Relaxed structures from a DFT study of an adlayer of NO on Hf/N-terminated HfN(100)

They can include metastable forms and reference structures, such as a clean host or a free molecule. Learned potentials proposed many of the starting structures, and made any amorphous part.

A slab (Hf40N41O), relaxed in rev-vdW-DF2 with the first 40 atoms held:
82
Lattice="10.1277 0 0 0 10.1277 0 0 0 25" pbc="T T F"
N 0.01 0 6
Hf 5.074 0 6
N 3.048 1.013 6
Hf 8.112 1.013 6
Hf 1.023 2.026 6
N 6.087 2.026 6
Hf 4.061 3.038 6
N 9.125 3.038 6
N 2.035 4.051 6
Hf 7.099 4.051 6
Hf 0.01 5.064 6
N 5.074 5.064 6
Hf 3.048 6.077 6
N 8.112 6.077 6
N 1.023 7.089 6
Hf 6.087 7.089 6
N 4.061 8.102 6
Hf 9.125 8.102 6
Hf 2.035 9.115 6
N 7.099 9.115 6
Hf 0.01 0 8.265
N 5.074 0 8.265
Hf 3.048 1.013 8.265
N 8.112 1.013 8.265
N 1.023 2.026 8.265
Hf 6.087 2.026 8.265
N 4.061 3.038 8.265
Hf 9.125 3.038 8.265
Hf 2.035 4.051 8.265
N 7.099 4.051 8.265
N 0.01 5.064 8.265
Hf 5.074 5.064 8.265
N 3.048 6.077 8.265
Hf 8.112 6.077 8.265
Hf 1.023 7.089 8.265
N 6.087 7.089 8.265
Hf 4.061 8.102 8.265
N 9.125 8.102 8.265
N 2.035 9.115 8.265
Hf 7.099 9.115 8.265
Hf 5.095 0.033 10.526
Hf 8.101 1.055 10.513
Hf 1.006 2.04 10.53
Hf 4.091 3.019 10.53
Hf 7.113 4.006 10.512
Hf 10.123 5.036 10.523
Hf 3.03 6.081 10.524
N 1.007 7.082 10.55
Hf 6.077 7.087 10.509
N 4.076 8.113 10.546
Hf 9.131 8.103 10.514
Hf 2.053 9.118 10.534
N 0.012 0.002 10.569
N 3.046 1.015 10.579
N 6.088 2.026 10.599
N 9.13 3.037 10.608
N 2.045 4.051 10.577
N 5.069 5.062 10.562
N 8.11 6.071 10.569
N 7.101 9.116 10.562
N 8.12 0.882 12.689
Hf 3.076 1.006 12.723
Hf 2.022 4.066 12.718
N 7.024 4.156 12.685
Hf 5.053 5.085 12.7
Hf 8.112 6.09 12.703
Hf 1.038 7.105 12.701
Hf 4.042 8.091 12.698
Hf 7.092 9.097 12.699
Hf 0.03 10.104 12.707
N 5.099 0.024 12.828
N 1.042 2.02 12.826
N 4.08 3.034 12.829
N 0.009 5.069 12.822
N 6.085 7.087 12.837
N 9.124 8.1 12.839
N 3.039 6.072 12.862
N 2.048 9.131 12.871
Hf 9.053 3.013 13
Hf 6.214 2.068 13.064
N 7.969 2.655 14.596
O 6.748 2.258 15.048

A slab (Hf40N41O), relaxed in rev-vdW-DF2 with the first 40 atoms held:
82
Lattice="10.1277 0 0 0 10.1277 0 0 0 25" pbc="T T F"
N 0.01 0 6
Hf 5.074 0 6
N 3.048 1.013 6
Hf 8.112 1.013 6
Hf 1.023 2.026 6
N 6.087 2.026 6
Hf 4.061 3.038 6
N 9.125 3.038 6
N 2.035 4.051 6
Hf 7.099 4.051 6
Hf 0.01 5.064 6
N 5.074 5.064 6
Hf 3.048 6.077 6
N 8.112 6.077 6
N 1.023 7.089 6
Hf 6.087 7.089 6
N 4.061 8.102 6
Hf 9.125 8.102 6
Hf 2.035 9.115 6
N 7.099 9.115 6
Hf 0.01 0 8.265
N 5.074 0 8.265
Hf 3.048 1.013 8.265
N 8.112 1.013 8.265
N 1.023 2.026 8.265
Hf 6.087 2.026 8.265
N 4.061 3.038 8.265
Hf 9.125 3.038 8.265
Hf 2.035 4.051 8.265
N 7.099 4.051 8.265
N 0.01 5.064 8.265
Hf 5.074 5.064 8.265
N 3.048 6.077 8.265
Hf 8.112 6.077 8.265
Hf 1.023 7.089 8.265
N 6.087 7.089 8.265
Hf 4.061 8.102 8.265
N 9.125 8.102 8.265
N 2.035 9.115 8.265
Hf 7.099 9.115 8.265
Hf 8.117 1.031 10.524
Hf 1.026 2.007 10.534
Hf 4.076 3.055 10.53
N 9.118 3.054 10.55
Hf 7.072 4.065 10.523
Hf 0.011 5.058 10.513
Hf 3.09 6.088 10.513
Hf 6.042 7.075 10.512
Hf 9.122 8.112 10.509
Hf 2.068 9.094 10.526
N 0.021 10.112 10.546
Hf 5.054 10.098 10.53
N 3.05 1.015 10.579
N 6.087 2.016 10.577
N 2.038 4.048 10.569
N 5.072 5.058 10.608
N 8.107 6.079 10.569
N 1.024 7.087 10.563
N 4.062 8.101 10.599
N 7.098 9.12 10.562
Hf 10.127 0.019 12.698
Hf 3.042 0.985 12.723
Hf 6.102 2.04 12.718
Hf 9.14 3.023 12.701
Hf 2.011 4.03 12.707
N 2.918 6.068 12.688
Hf 8.127 6.076 12.703
Hf 1.005 7.096 12.699
N 6.193 7.165 12.686
Hf 7.12 9.136 12.7
N 4.056 3.019 12.825
N 7.104 4.052 12.822
N 0.007 5.065 12.839
N 9.123 8.103 12.837
N 2.059 9.089 12.828
N 5.069 10.11 12.828
N 8.107 1.022 12.862
N 1.038 2.013 12.871
Hf 5.048 5.137 12.999
Hf 4.104 7.974 13.062
N 4.688 6.222 14.595
O 4.288 7.441 15.049

A slab (Hf40N42O2), relaxed in rev-vdW-DF2 with the first 40 atoms held:
84
Lattice="10.1277 0 0 0 10.1277 0 0 0 25" pbc="T T F"
N 0.01 0 6
Hf 5.074 0 6
N 3.048 1.013 6
Hf 8.112 1.013 6
Hf 1.023 2.026 6
N 6.087 2.026 6
Hf 4.061 3.038 6
N 9.125 3.038 6
N 2.035 4.051 6
Hf 7.099 4.051 6
Hf 0.01 5.064 6
N 5.074 5.064 6
Hf 3.048 6.077 6
N 8.112 6.077 6
N 1.023 7.089 6
Hf 6.087 7.089 6
N 4.061 8.102 6
Hf 9.125 8.102 6
Hf 2.035 9.115 6
N 7.099 9.115 6
Hf 0.01 0 8.265
N 5.074 0 8.265
Hf 3.048 1.013 8.265
N 8.112 1.013 8.265
N 1.023 2.026 8.265
Hf 6.087 2.026 8.265
N 4.061 3.038 8.265
Hf 9.125 3.038 8.265
Hf 2.035 4.051 8.265
N 7.099 4.051 8.265
N 0.01 5.064 8.265
Hf 5.074 5.064 8.265
N 3.048 6.077 8.265
Hf 8.112 6.077 8.265
Hf 1.023 7.089 8.265
N 6.087 7.089 8.265
Hf 4.061 8.102 8.265
N 9.125 8.102 8.265
N 2.035 9.115 8.265
Hf 7.099 9.115 8.265
Hf 8.134 0.97 10.529
Hf 1.029 1.991 10.505
Hf 4.043 2.996 10.508
Hf 7.099 4.081 10.512
Hf 10.09 5.081 10.499
Hf 3.057 6.061 10.491
Hf 6.149 7.108 10.503
Hf 9.11 8.123 10.527
Hf 2.018 9.163 10.497
Hf 5.08 10.125 10.525
N 0.008 0.004 10.597
N 3.054 1.004 10.605
N 6.097 2.031 10.61
N 9.114 3.032 10.595
N 2.018 4.055 10.578
N 5.067 5.051 10.571
N 8.119 6.082 10.603
N 1.03 7.084 10.569
N 4.067 8.096 10.591
N 7.101 9.122 10.615
Hf 6.062 2.005 12.728
N 0.933 2.135 12.682
Hf 9.101 3.072 12.717
Hf 2.043 4.047 12.696
Hf 5.065 5.049 12.694
N 5.99 7.013 12.678
Hf 1.03 7.07 12.691
Hf 4.067 8.086 12.71
N 9.285 8.125 12.693
N 2.052 8.985 12.674
N 8.129 1.033 12.83
N 4.061 3.031 12.826
N 7.091 4.064 12.826
N 10.114 5.073 12.809
N 3.053 6.065 12.829
N 5.081 10.116 12.805
Hf 2.97 0.99 12.987
Hf 7.151 9.043 12.994
Hf 0.144 0.046 13.077
Hf 8.065 6.199 13.053
N 1.893 0.635 14.586
N 7.495 7.94 14.581
O 7.895 6.733 15.04
O 0.684 0.24 15.053

A slab (Hf40N42O2), relaxed in rev-vdW-DF2 with the first 40 atoms held:
84
Lattice="10.1277 0 0 0 10.1277 0 0 0 25" pbc="T T F"
N 0.01 0 6
Hf 5.074 0 6
N 3.048 1.013 6
Hf 8.112 1.013 6
Hf 1.023 2.026 6
N 6.087 2.026 6
Hf 4.061 3.038 6
N 9.125 3.038 6
N 2.035 4.051 6
Hf 7.099 4.051 6
Hf 0.01 5.064 6
N 5.074 5.064 6
Hf 3.048 6.077 6
N 8.112 6.077 6
N 1.023 7.089 6
Hf 6.087 7.089 6
N 4.061 8.102 6
Hf 9.125 8.102 6
Hf 2.035 9.115 6
N 7.099 9.115 6
Hf 0.01 0 8.265
N 5.074 0 8.265
Hf 3.048 1.013 8.265
N 8.112 1.013 8.265
N 1.023 2.026 8.265
Hf 6.087 2.026 8.265
N 4.061 3.038 8.265
Hf 9.125 3.038 8.265
Hf 2.035 4.051 8.265
N 7.099 4.051 8.265
N 0.01 5.064 8.265
Hf 5.074 5.064 8.265
N 3.048 6.077 8.265
Hf 8.112 6.077 8.265
Hf 1.023 7.089 8.265
N 6.087 7.089 8.265
Hf 4.061 8.102 8.265
N 9.125 8.102 8.265
N 2.035 9.115 8.265
Hf 7.099 9.115 8.265
Hf 5.042 0.01 10.502
Hf 8.153 0.994 10.509
Hf 1.052 1.986 10.507
Hf 4.067 3.046 10.522
Hf 7.067 4.095 10.501
Hf 10.106 5.074 10.502
Hf 3.089 6.058 10.509
Hf 6.116 7.049 10.506
Hf 9.131 8.11 10.522
Hf 2.003 9.158 10.5
N 0.002 0 10.599
N 3.063 1.017 10.604
N 6.097 2.021 10.589
N 9.121 3.039 10.581
N 2.03 4.05 10.6
N 5.066 5.064 10.599
N 8.127 6.081 10.603
N 1.033 7.085 10.589
N 4.057 8.102 10.581
N 7.094 9.114 10.6
Hf 6.062 2.017 12.708
N 0.961 2.142 12.685
Hf 9.123 3.039 12.704
N 7.095 3.92 12.681
Hf 2.065 4.062 12.718
Hf 0.998 7.081 12.708
N 6.024 7.205 12.685
Hf 4.058 8.101 12.703
N 2.032 8.984 12.681
Hf 7.127 9.126 12.718
N 8.13 1.008 12.819
N 4.085 3.066 12.806
N 0.026 5.057 12.814
N 3.067 6.073 12.819
N 9.149 8.129 12.806
N 5.089 10.121 12.813
Hf 2.966 0.984 12.984
Hf 8.03 6.049 12.983
Hf 0.138 0.048 13.054
Hf 5.206 5.113 13.054
N 1.889 0.627 14.585
N 6.953 5.693 14.585
O 0.676 0.232 15.039
O 5.741 5.298 15.04

A slab (Hf40N42O2), relaxed in rev-vdW-DF2 with the first 40 atoms held:
84
Lattice="10.1277 0 0 0 10.1277 0 0 0 25" pbc="T T F"
N 0.01 0 6
Hf 5.074 0 6
N 3.048 1.013 6
Hf 8.112 1.013 6
Hf 1.023 2.026 6
N 6.087 2.026 6
Hf 4.061 3.038 6
N 9.125 3.038 6
N 2.035 4.051 6
Hf 7.099 4.051 6
Hf 0.01 5.064 6
N 5.074 5.064 6
Hf 3.048 6.077 6
N 8.112 6.077 6
N 1.023 7.089 6
Hf 6.087 7.089 6
N 4.061 8.102 6
Hf 9.125 8.102 6
Hf 2.035 9.115 6
N 7.099 9.115 6
Hf 0.01 0 8.265
N 5.074 0 8.265
Hf 3.048 1.013 8.265
N 8.112 1.013 8.265
N 1.023 2.026 8.265
Hf 6.087 2.026 8.265
N 4.061 3.038 8.265
Hf 9.125 3.038 8.265
Hf 2.035 4.051 8.265
N 7.099 4.051 8.265
N 0.01 5.064 8.265
Hf 5.074 5.064 8.265
N 3.048 6.077 8.265
Hf 8.112 6.077 8.265
Hf 1.023 7.089 8.265
N 6.087 7.089 8.265
Hf 4.061 8.102 8.265
N 9.125 8.102 8.265
N 2.035 9.115 8.265
Hf 7.099 9.115 8.265
Hf 5.058 0.022 10.529
Hf 8.094 1.065 10.495
Hf 1.038 2.016 10.528
Hf 4.079 2.983 10.529
Hf 7.11 4.019 10.502
Hf 10.127 5.023 10.512
Hf 3.046 6.095 10.512
Hf 6.047 7.102 10.499
Hf 9.13 8.092 10.496
Hf 2.096 9.136 10.503
N 3.049 1.014 10.609
N 6.088 2.036 10.582
N 9.136 3.031 10.604
N 2.048 4.05 10.612
N 5.064 5.051 10.594
N 8.102 6.081 10.58
N 1.016 7.083 10.583
N 4.067 8.102 10.606
N 7.101 9.112 10.579
N 0.012 10.123 10.579
N 5.213 0.106 12.697
N 8.124 0.89 12.672
Hf 2.023 4.021 12.733
N 7.022 4.16 12.674
Hf 5.059 5.086 12.714
Hf 8.12 6.08 12.699
Hf 1.013 7.08 12.703
N 1.919 9.106 12.677
Hf 7.1 9.108 12.698
Hf 0.016 10.12 12.704
N 1.058 1.995 12.807
N 4.072 3.022 12.833
N 0.023 5.056 12.83
N 3.031 6.051 12.824
N 6.092 7.078 12.808
N 9.126 8.098 12.832
Hf 9.053 3.024 12.985
Hf 4.027 8.164 12.984
Hf 3.123 0.886 13.066
Hf 6.221 2.074 13.066
N 7.977 2.67 14.582
N 3.66 9.24 14.582
O 3.231 0.308 15.043
O 6.769 2.276 15.046

A slab (Hf40N42O2), relaxed in rev-vdW-DF2 with the first 40 atoms held:
84
Lattice="10.1277 0 0 0 10.1277 0 0 0 25" pbc="T T F"
N 0.01 0 6
Hf 5.074 0 6
N 3.048 1.013 6
Hf 8.112 1.013 6
Hf 1.023 2.026 6
N 6.087 2.026 6
Hf 4.061 3.038 6
N 9.125 3.038 6
N 2.035 4.051 6
Hf 7.099 4.051 6
Hf 0.01 5.064 6
N 5.074 5.064 6
Hf 3.048 6.077 6
N 8.112 6.077 6
N 1.023 7.089 6
Hf 6.087 7.089 6
N 4.061 8.102 6
Hf 9.125 8.102 6
Hf 2.035 9.115 6
N 7.099 9.115 6
Hf 0.01 0 8.265
N 5.074 0 8.265
Hf 3.048 1.013 8.265
N 8.112 1.013 8.265
N 1.023 2.026 8.265
Hf 6.087 2.026 8.265
N 4.061 3.038 8.265
Hf 9.125 3.038 8.265
Hf 2.035 4.051 8.265
N 7.099 4.051 8.265
N 0.01 5.064 8.265
Hf 5.074 5.064 8.265
N 3.048 6.077 8.265
Hf 8.112 6.077 8.265
Hf 1.023 7.089 8.265
N 6.087 7.089 8.265
Hf 4.061 8.102 8.265
N 9.125 8.102 8.265
N 2.035 9.115 8.265
Hf 7.099 9.115 8.265
Hf 5.074 0 10.524
Hf 8.098 0.967 10.504
Hf 1.067 2.056 10.501
Hf 4.023 3.008 10.506
Hf 7.113 4.079 10.507
Hf 0.011 5.064 10.52
Hf 3.034 6.049 10.507
Hf 6.125 7.12 10.505
Hf 9.08 8.071 10.501
Hf 2.05 9.16 10.504
N 0.01 0 10.568
N 3.054 1.004 10.599
N 6.091 2.029 10.591
N 9.126 3.026 10.599
N 2.037 4.066 10.605
N 5.074 5.064 10.595
N 8.111 6.062 10.604
N 1.022 7.101 10.598
N 4.057 8.099 10.591
N 7.094 9.123 10.598
Hf 0.01 0 12.694
N 0.916 1.964 12.682
Hf 6.103 1.99 12.713
N 4.202 3.032 12.686
Hf 9.123 3.059 12.715
Hf 5.074 5.065 12.713
Hf 1.026 7.07 12.715
N 5.946 7.096 12.686
Hf 4.044 8.137 12.712
N 9.231 8.164 12.682
N 5.074 0 12.808
N 8.112 0.992 12.815
N 7.098 4.033 12.816
N 0.01 5.063 12.801
N 3.051 6.095 12.816
N 2.036 9.136 12.816
Hf 2.067 3.973 12.985
Hf 8.081 6.155 12.985
Hf 2.998 1.149 13.051
Hf 7.151 8.976 13.053
N 2.425 2.891 14.586
N 7.724 7.236 14.587
O 2.815 1.676 15.038
O 7.333 8.451 15.04

A slab (Hf40N43O3), relaxed in rev-vdW-DF2 with the first 40 atoms held:
86
Lattice="10.1277 0 0 0 10.1277 0 0 0 25" pbc="T T F"
N 0.01 0 6
Hf 5.074 0 6
N 3.048 1.013 6
Hf 8.112 1.013 6
Hf 1.023 2.026 6
N 6.087 2.026 6
Hf 4.061 3.038 6
N 9.125 3.038 6
N 2.035 4.051 6
Hf 7.099 4.051 6
Hf 0.01 5.064 6
N 5.074 5.064 6
Hf 3.048 6.077 6
N 8.112 6.077 6
N 1.023 7.089 6
Hf 6.087 7.089 6
N 4.061 8.102 6
Hf 9.125 8.102 6
Hf 2.035 9.115 6
N 7.099 9.115 6
Hf 0.01 0 8.265
N 5.074 0 8.265
Hf 3.048 1.013 8.265
N 8.112 1.013 8.265
N 1.023 2.026 8.265
Hf 6.087 2.026 8.265
N 4.061 3.038 8.265
Hf 9.125 3.038 8.265
Hf 2.035 4.051 8.265
N 7.099 4.051 8.265
N 0.01 5.064 8.265
Hf 5.074 5.064 8.265
N 3.048 6.077 8.265
Hf 8.112 6.077 8.265
Hf 1.023 7.089 8.265
N 6.087 7.089 8.265
Hf 4.061 8.102 8.265
N 9.125 8.102 8.265
N 2.035 9.115 8.265
Hf 7.099 9.115 8.265
Hf 8.069 1.034 10.527
Hf 0.97 2.054 10.479
Hf 4.11 3.006 10.483
Hf 7.139 4.034 10.53
Hf 10.123 5.104 10.52
Hf 3.04 6.115 10.497
Hf 6.101 7.111 10.545
Hf 9.123 8.077 10.543
Hf 2.041 9.073 10.498
Hf 5.096 10.097 10.518
N 10.122 0.007 10.607
N 3.025 1.019 10.588
N 6.079 2.016 10.585
N 9.132 3.054 10.585
N 2.055 4.039 10.576
N 5.083 5.056 10.621
N 8.109 6.08 10.621
N 1.019 7.1 10.592
N 4.068 8.091 10.608
N 7.109 9.112 10.62
Hf 10.11 0.038 12.723
Hf 3.044 1.014 12.695
N 8.21 1.131 12.7
N 6.994 3.94 12.706
Hf 2.033 4.048 12.687
Hf 5.101 5.021 12.734
N 0.177 5.102 12.666
N 3.069 5.949 12.673
N 1.946 9.217 12.67
N 4.927 10.126 12.663
N 1.012 2.043 12.799
N 4.069 3.01 12.804
N 6.073 7.048 12.816
N 9.177 8.125 12.822
Hf 8.172 6.032 12.994
Hf 3.986 8.059 13.012
Hf 7.055 9.159 12.993
Hf 6.117 1.888 13.062
Hf 9.094 3.175 13.051
Hf 1.14 7.139 13.108
N 6.646 0.107 14.573
N 8.592 4.948 14.568
N 2.893 7.708 14.592
O 6.184 1.283 15.032
O 9.074 3.779 15.023
O 1.687 7.317 15.068

A slab (Hf40N43O3), relaxed in rev-vdW-DF2 with the first 40 atoms held:
86
Lattice="10.1277 0 0 0 10.1277 0 0 0 25" pbc="T T F"
N 0.01 0 6
Hf 5.074 0 6
N 3.048 1.013 6
Hf 8.112 1.013 6
Hf 1.023 2.026 6
N 6.087 2.026 6
Hf 4.061 3.038 6
N 9.125 3.038 6
N 2.035 4.051 6
Hf 7.099 4.051 6
Hf 0.01 5.064 6
N 5.074 5.064 6
Hf 3.048 6.077 6
N 8.112 6.077 6
N 1.023 7.089 6
Hf 6.087 7.089 6
N 4.061 8.102 6
Hf 9.125 8.102 6
Hf 2.035 9.115 6
N 7.099 9.115 6
Hf 0.01 0 8.265
N 5.074 0 8.265
Hf 3.048 1.013 8.265
N 8.112 1.013 8.265
N 1.023 2.026 8.265
Hf 6.087 2.026 8.265
N 4.061 3.038 8.265
Hf 9.125 3.038 8.265
Hf 2.035 4.051 8.265
N 7.099 4.051 8.265
N 0.01 5.064 8.265
Hf 5.074 5.064 8.265
N 3.048 6.077 8.265
Hf 8.112 6.077 8.265
Hf 1.023 7.089 8.265
N 6.087 7.089 8.265
Hf 4.061 8.102 8.265
N 9.125 8.102 8.265
N 2.035 9.115 8.265
Hf 7.099 9.115 8.265
Hf 8.117 1.046 10.491
Hf 1.018 2.059 10.52
Hf 4.022 3.016 10.49
Hf 7.156 4.081 10.497
Hf 3.014 6.085 10.518
Hf 6.09 7.1 10.51
Hf 9.156 8.047 10.519
Hf 2.055 9.111 10.528
Hf 5.027 10.1 10.509
N 3.04 1.014 10.605
N 6.08 2.02 10.591
N 9.125 3.041 10.583
N 2.046 4.043 10.561
Hf 0.036 5.061 10.563
N 5.079 5.068 10.595
N 8.122 6.082 10.615
N 1.025 7.093 10.609
N 4.061 8.089 10.614
N 7.108 9.121 10.626
N 10.12 10.125 10.609
N 4.163 3.098 12.65
Hf 10.12 0.023 12.723
N 0.866 2.046 12.689
Hf 6.088 2.018 12.703
N 7.01 3.981 12.655
N 0.191 5.05 12.715
Hf 5.077 5.067 12.713
N 3.06 5.93 12.684
Hf 7.087 9.097 12.726
N 1.931 9.201 12.676
N 8.094 1.019 12.815
N 6.097 7.101 12.796
N 9.141 8.119 12.824
N 5.098 10.122 12.81
Hf 3.04 1.082 12.995
Hf 8.147 6.012 12.988
Hf 3.99 8.091 12.986
Hf 9.074 3.163 13.061
Hf 2.09 3.923 13.069
Hf 1.16 7.097 13.092
N 2.737 2.18 14.58
N 8.437 4.909 14.577
N 2.913 7.734 14.58
O 2.417 3.403 15.038
O 8.774 3.693 15.035
O 1.723 7.335 15.058

A slab (Hf40N43O3), relaxed in rev-vdW-DF2 with the first 40 atoms held:
86
Lattice="10.1277 0 0 0 10.1277 0 0 0 25" pbc="T T F"
N 0.01 0 6
Hf 5.074 0 6
N 3.048 1.013 6
Hf 8.112 1.013 6
Hf 1.023 2.026 6
N 6.087 2.026 6
Hf 4.061 3.038 6
N 9.125 3.038 6
N 2.035 4.051 6
Hf 7.099 4.051 6
Hf 0.01 5.064 6
N 5.074 5.064 6
Hf 3.048 6.077 6
N 8.112 6.077 6
N 1.023 7.089 6
Hf 6.087 7.089 6
N 4.061 8.102 6
Hf 9.125 8.102 6
Hf 2.035 9.115 6
N 7.099 9.115 6
Hf 0.01 0 8.265
N 5.074 0 8.265
Hf 3.048 1.013 8.265
N 8.112 1.013 8.265
N 1.023 2.026 8.265
Hf 6.087 2.026 8.265
N 4.061 3.038 8.265
Hf 9.125 3.038 8.265
Hf 2.035 4.051 8.265
N 7.099 4.051 8.265
N 0.01 5.064 8.265
Hf 5.074 5.064 8.265
N 3.048 6.077 8.265
Hf 8.112 6.077 8.265
Hf 1.023 7.089 8.265
N 6.087 7.089 8.265
Hf 4.061 8.102 8.265
N 9.125 8.102 8.265
N 2.035 9.115 8.265
Hf 7.099 9.115 8.265
Hf 5.09 0 10.505
Hf 8.152 0.969 10.517
Hf 1.046 2.028 10.526
Hf 4.034 3.035 10.523
Hf 7.065 4.107 10.518
Hf 10.113 5.069 10.505
Hf 3.075 6.022 10.489
Hf 6.121 7.074 10.524
Hf 9.096 8.118 10.523
Hf 2.012 9.165 10.493
N 0.015 0.005 10.596
N 3.057 1.008 10.599
N 6.108 2.028 10.618
N 9.102 3.043 10.619
N 2.023 4.055 10.597
N 5.067 5.053 10.582
N 8.119 6.075 10.612
N 1.028 7.082 10.579
N 4.063 8.106 10.591
N 7.095 9.121 10.615
Hf 6.077 2.007 12.725
N 0.931 2.125 12.695
N 4.142 2.936 12.69
Hf 9.126 3.068 12.729
N 3.048 6.189 12.654
N 5.968 6.989 12.686
Hf 1.015 7.085 12.699
Hf 4.074 8.095 12.707
N 9.265 8.119 12.677
N 2.043 8.995 12.66
N 5.093 -0.001 12.795
N 8.145 1.034 12.825
N 7.075 4.068 12.826
N 10.091 5.085 12.797
Hf 2.973 0.967 12.983
Hf 2.109 4.088 12.979
Hf 7.157 9.058 12.987
Hf 0.147 0.041 13.096
Hf 4.937 5.021 13.076
Hf 8.042 6.195 13.067
N 1.9 0.581 14.577
N 3.183 4.478 14.57
N 7.512 7.965 14.572
O 7.936 6.777 15.039
O 0.719 0.15 15.064
O 4.362 4.911 15.052

A slab (Hf40N43O3), relaxed in rev-vdW-DF2 with the first 40 atoms held:
86
Lattice="10.1277 0 0 0 10.1277 0 0 0 25" pbc="T T F"
N 0.01 0 6
Hf 5.074 0 6
N 3.048 1.013 6
Hf 8.112 1.013 6
Hf 1.023 2.026 6
N 6.087 2.026 6
Hf 4.061 3.038 6
N 9.125 3.038 6
N 2.035 4.051 6
Hf 7.099 4.051 6
Hf 0.01 5.064 6
N 5.074 5.064 6
Hf 3.048 6.077 6
N 8.112 6.077 6
N 1.023 7.089 6
Hf 6.087 7.089 6
N 4.061 8.102 6
Hf 9.125 8.102 6
Hf 2.035 9.115 6
N 7.099 9.115 6
Hf 0.01 0 8.265
N 5.074 0 8.265
Hf 3.048 1.013 8.265
N 8.112 1.013 8.265
N 1.023 2.026 8.265
Hf 6.087 2.026 8.265
N 4.061 3.038 8.265
Hf 9.125 3.038 8.265
Hf 2.035 4.051 8.265
N 7.099 4.051 8.265
N 0.01 5.064 8.265
Hf 5.074 5.064 8.265
N 3.048 6.077 8.265
Hf 8.112 6.077 8.265
Hf 1.023 7.089 8.265
N 6.087 7.089 8.265
Hf 4.061 8.102 8.265
N 9.125 8.102 8.265
N 2.035 9.115 8.265
Hf 7.099 9.115 8.265
Hf 8.151 1.001 10.524
Hf 1 2.051 10.53
Hf 4.029 3.082 10.493
Hf 7.109 4.076 10.515
Hf 0.012 5.033 10.518
Hf 3.068 6.043 10.496
Hf 6.127 7.073 10.535
Hf 9.075 8.104 10.518
Hf 1.999 9.139 10.487
Hf 5.123 10.099 10.497
N 0.019 0.001 10.614
N 3.054 1.01 10.604
N 6.078 2.024 10.595
N 9.122 3.037 10.614
N 2.026 4.053 10.592
N 5.081 5.069 10.592
N 8.118 6.065 10.592
N 1.018 7.101 10.584
N 4.062 8.101 10.619
N 7.093 9.112 10.612
Hf 3.026 1.012 12.707
N 8.026 1.1 12.675
Hf 6.086 2.022 12.71
N 4.044 2.917 12.664
N 6.977 4.039 12.672
N 0.137 5.131 12.675
N 2.984 6.192 12.671
Hf 1.012 7.099 12.702
N 9.105 7.95 12.683
Hf 4.087 8.116 12.72
N 1.068 2.048 12.814
N 6.112 7.107 12.822
N 2.059 9.118 12.802
N 5.087 10.116 12.814
Hf 9.136 3.117 13
Hf 4.985 5.045 12.976
Hf 10.066 10.122 12.981
Hf 2.152 4.1 13.091
Hf 8.139 5.947 13.063
Hf 7.236 9.127 13.066
N 8.776 4.214 14.58
N 3.912 4.678 14.576
N 8.988 9.762 14.574
O 8.399 5.418 15.037
O 7.792 9.369 15.039
O 2.716 4.274 15.054

A slab (Hf40N44O4), relaxed in rev-vdW-DF2 with the first 40 atoms held:
88
Lattice="10.1277 0 0 0 10.1277 0 0 0 25" pbc="T T F"
N 0.01 0 6
Hf 5.074 0 6
N 3.048 1.013 6
Hf 8.112 1.013 6
Hf 1.023 2.026 6
N 6.087 2.026 6
Hf 4.061 3.038 6
N 9.125 3.038 6
N 2.035 4.051 6
Hf 7.099 4.051 6
Hf 0.01 5.064 6
N 5.074 5.064 6
Hf 3.048 6.077 6
N 8.112 6.077 6
N 1.023 7.089 6
Hf 6.087 7.089 6
N 4.061 8.102 6
Hf 9.125 8.102 6
Hf 2.035 9.115 6
N 7.099 9.115 6
Hf 0.01 0 8.265
N 5.074 0 8.265
Hf 3.048 1.013 8.265
N 8.112 1.013 8.265
N 1.023 2.026 8.265
Hf 6.087 2.026 8.265
N 4.061 3.038 8.265
Hf 9.125 3.038 8.265
Hf 2.035 4.051 8.265
N 7.099 4.051 8.265
N 0.01 5.064 8.265
Hf 5.074 5.064 8.265
N 3.048 6.077 8.265
Hf 8.112 6.077 8.265
Hf 1.023 7.089 8.265
N 6.087 7.089 8.265
Hf 4.061 8.102 8.265
N 9.125 8.102 8.265
N 2.035 9.115 8.265
Hf 7.099 9.115 8.265
Hf 5.032 0.008 10.517
Hf 8.111 1.044 10.522
Hf 1.024 1.976 10.519
Hf 4.103 3.047 10.523
Hf 10.096 5.072 10.517
Hf 3.047 6.108 10.522
Hf 6.088 7.04 10.52
Hf 9.166 8.111 10.524
N 3.052 1.016 10.588
N 6.091 2.028 10.615
N 9.124 3.035 10.6
N 2.023 4.042 10.588
Hf 7.095 4.064 10.568
N 5.072 5.061 10.602
N 8.116 6.08 10.589
N 1.027 7.092 10.615
N 4.06 8.099 10.599
Hf 2.031 9.127 10.57
N 7.087 9.106 10.588
N 0.007 10.126 10.603
N 8.018 0.929 12.67
N 1.166 1.993 12.675
N 4 3.156 12.674
Hf 2.031 4.044 12.711
N 0 4.949 12.669
N 2.955 5.992 12.669
N 6.228 7.057 12.677
N 9.063 8.22 12.675
Hf 7.094 9.108 12.711
N 5.064 10.014 12.669
N 7.088 4.101 12.824
N 2.025 9.164 12.824
Hf 6.003 2.034 13.008
Hf 9.122 2.958 12.975
Hf 0.94 7.099 13.008
Hf 4.059 8.021 12.977
Hf 10.117 0.123 13.104
Hf 3.165 1.041 13.071
Hf 5.054 5.186 13.105
Hf 8.229 6.106 13.07
N 4.901 1.679 14.58
N 9.489 1.881 14.569
N 9.966 6.742 14.58
N 4.426 6.944 14.57
O 3.704 1.308 15.042
O 8.768 6.372 15.041
O 9.889 0.703 15.06
O 4.823 5.764 15.061
